Relaxed crystal structures

CrIr (P4/mmm), relaxed in PBE:
{"group": "P4/mmm", "cell": {"a": 3.124, "c": 2.858}, "sites": [["Cr", "1a", 0, 0, 0], ["Ir", "1d", 0.5, 0.5, 0.5]]}
